Relaxed structures from a DFT study of Si on N's site next to a vacancy of N in Si3N4 (P63/m); on the N site with 3 Si at 1.73 to 1.74 Å and the N site with 3 Si at 1.73 Å

They can include metastable forms, forms that only their symmetry keeps from distorting, and reference structures, such as a clean host or a free molecule. Many lattices were held, and may come from another functional. Learned potentials proposed many of the starting structures, and made any amorphous part.

A supercell with the defect (94 N and 73 Si atoms, charge +2), relaxed in r2SCAN:
167
Lattice="0 -13.173 0 11.4082 -6.5865 0 -3.8027 6.5865 11.6245" pbc="T T T"
Si 11.175 -17.028 0.683
N 8.706 -15.384 0.741
Si 10.058 -14.267 0.717
N 5.35 -12.82 0.743
N 8.962 -11.207 0.72
N 1.331 -11.142 0.737
Si 7.388 -10.487 0.714
N -0.005 -8.755 0.734
N 7.611 -8.786 0.708
N 4.812 -8.72 0.729
Si 9.207 -8.165 0.695
Si 1.594 -8.108 0.73
Si 6.242 -7.75 0.713
N 1.33 -6.407 0.723
N 9.106 -6.431 0.702
N 5.235 -4.832 0.711
N 0.848 -2.119 0.704
Si 2.125 -0.979 0.743
Si 3.609 -4.298 0.751
Si 5.791 -14.477 0.895
Si 3.849 -2.206 1.302
N 10.19 -17.392 2.187
Si 8.601 -16.275 2.185
N 9.996 -13.354 2.185
N 2.173 -13.247 2.217
Si 5.182 -11.907 2.187
Si 9.791 -11.635 2.18
Si 2.17 -11.535 2.2
N 3.776 -10.921 2.182
N 6.587 -10.922 2.194
Si 4.01 -9.206 2.188
N 9.992 -8.604 2.188
N 2.417 -8.531 2.198
N 6.269 -6.835 2.198
Si 8.981 -5.593 2.175
Si 1.297 -5.514 2.206
Si 6.057 -5.135 2.18
N 2.8 -4.693 2.224
N 7.651 -4.485 2.168
N -0.015 -4.403 2.181
Si 0.163 -2.697 2.177
N 3.812 -2.2 3.216
Si 5.553 -14.6 3.46
N 8.699 -15.376 3.623
N 5.187 -12.917 3.599
N 8.975 -11.2 3.643
N -0.011 -8.755 3.647
N 4.809 -8.737 3.649
N 5.224 -4.596 3.604
Si 3.599 -4.013 3.586
N 1.025 -2.205 3.615
Si 2.347 -1.102 3.585
Si 10.054 -14.266 3.656
N 1.328 -11.13 3.652
Si 7.399 -10.487 3.651
Si -0.238 -10.439 3.697
N 7.61 -8.785 3.675
Si 9.201 -8.154 3.656
Si 1.59 -8.113 3.669
Si 6.235 -7.759 3.656
N 1.318 -6.416 3.677
N 9.09 -6.419 3.654
N 7.621 -4.396 5.05
Si 7.824 -2.679 5.048
N 6.248 -1.938 4.984
N 2.392 -0.204 5.05
Si 5.172 -11.997 5.081
Si 2.193 -11.637 5.085
N 3.784 -10.968 5.074
N 6.579 -10.992 5.089
Si 4.004 -9.249 5.101
N 2.417 -8.558 5.121
N -1.425 -6.775 5.11
N 6.206 -6.787 5.089
Si 1.372 -5.442 5.098
Si 8.998 -5.442 5.103
Si -1.593 -5.051 5.099
Si 6.032 -5.068 5.081
N 0.005 -4.392 5.094
N 2.797 -4.417 5.052
Si 0.22 -2.685 5.092
N -1.364 -1.992 5.1
N -1.031 2.191 5.117
N 3.812 -2.196 6.401
N 8.617 -15.346 6.51
N 5.204 -12.965 6.512
N 1.365 -11.211 6.543
N 8.98 -11.199 6.547
Si 7.395 -10.495 6.54
N 7.604 -8.779 6.546
Si 9.2 -8.113 6.548
Si 6.22 -7.742 6.545
N 9.03 -6.383 6.545
N 5.191 -4.604 6.518
Si 3.602 -3.915 6.509
N 1.031 -2.18 6.534
Si 5.404 -1.509 6.463
Si 2.426 -1.157 6.509
Si -0.213 -10.494 6.577
N -0.004 -8.778 6.589
N 4.81 -8.756 6.551
Si 1.592 -8.103 6.587
Si -1.39 -7.738 6.557
N 1.418 -6.38 6.554
N 6.228 -1.971 7.926
Si 5.186 -12.021 7.972
N 3.803 -10.982 7.987
N 6.583 -11 7.981
Si 4.009 -9.263 8.008
N -1.407 -6.798 8.016
N 6.186 -6.788 7.988
Si 1.386 -5.429 7.999
Si -1.59 -5.064 7.998
Si 6.017 -5.065 7.978
N 0.004 -4.392 8
N 2.789 -4.407 7.961
N 7.609 -4.39 7.972
Si 0.213 -2.675 7.989
Si 7.814 -2.675 7.962
N -1.369 -1.971 7.994
N 2.405 -0.212 7.962
Si -2.42 1.155 7.999
Si 2.217 1.512 7.985
N -1.012 2.183 8.03
N 2.417 -8.556 8.055
Si 7.385 -10.484 9.421
N 4.852 -8.793 9.446
Si 6.224 -7.736 9.435
N -2.429 -4.568 9.432
N 5.175 -4.615 9.424
Si 3.601 -3.904 9.407
N 1.016 -2.167 9.439
N 3.807 -2.2 9.353
Si -2.215 -1.528 9.439
Si 5.387 -1.53 9.382
Si 2.432 -1.175 9.406
N -2.438 0.186 9.431
N 5.233 0.195 9.419
N -2.788 4.397 9.431
N 7.6 -8.777 9.452
Si 1.616 -8.084 9.537
Si -1.396 -7.739 9.477
N 1.406 -6.364 9.47
N 1.402 1.965 9.455
Si -0.193 2.653 9.49
N 0.008 -8.783 9.64
N 6.185 -2.017 10.837
Si 5.215 -12.05 10.873
N 3.838 -11.002 10.915
N 6.586 -10.993 10.884
Si 4.075 -9.292 10.908
N 6.169 -6.779 10.886
N -1.525 -6.725 10.886
Si 1.397 -5.368 10.886
Si 5.991 -5.056 10.883
Si -1.616 -4.999 10.89
N -0.011 -4.365 10.919
N 2.787 -4.352 10.864
N 7.59 -4.401 10.889
Si 7.767 -2.691 10.856
Si 0.211 -2.646 10.897
N -1.378 -1.959 10.901
N 2.465 -0.249 10.861
Si -2.473 1.113 10.886
Si 2.268 1.457 10.869
N -1.008 2.033 10.893
N 2.562 -8.469 10.973
